Relaxed surfaces of Nb2Mo2AlC3 (P63/mmc)

Miller indices refer to the conventional cell with roughly a = 3.1 Å, c = 23.7 Å. A slab's termination, or an adsorbate's site, needn't be the most stable one. Unless it was free, the lattice is the bulk crystal's, which may come from another functional.

A (0001) slab with Al beyond the crystal's formula (Al3C6Mo4Nb4), relaxed in r2SCAN:
17
Lattice="3.1204 0 0 -1.5602 2.7023 0 0 0 38.4495" pbc="T T F"
Al 0 1.802 7.407
Mo 0 0 9.596
C 1.56 0.901 10.661
Nb 0 1.802 11.961
C 0 0 13.307
Nb 1.56 0.901 14.663
C 0 1.802 15.968
Mo 0 0 17.015
Al 1.56 0.901 19.225
Mo 0 0 21.435
C 0 1.802 22.482
Nb 1.56 0.901 23.786
C 0 0 25.142
Nb 0 1.802 26.488
C 1.56 0.901 27.789
Mo 0 0 28.854
Al 0 1.802 31.043

A (0001) slab with C3Mo2Nb2 beyond the crystal's formula (Al2C9Mo6Nb6), relaxed in r2SCAN:
23
Lattice="3.1204 0 0 -1.5602 2.7023 0 0 0 45.8571" pbc="T T F"
Mo 0 0 7.399
C 0 1.802 8.402
Nb 1.56 0.901 9.737
C 0 0 11.082
Nb 0 1.802 12.434
C 1.56 0.901 13.739
Mo 0 0 14.789
Al 0 1.802 17.009
Mo 0 0 19.222
C 1.56 0.901 20.272
Nb 0 1.802 21.576
C 0 0 22.929
Nb 1.56 0.901 24.281
C 0 1.802 25.585
Mo 0 0 26.635
Al 1.56 0.901 28.849
Mo 0 0 31.068
C 0 1.802 32.118
Nb 1.56 0.901 33.424
C 0 0 34.775
Nb 0 1.802 36.121
C 1.56 0.901 37.455
Mo 0 0 38.458
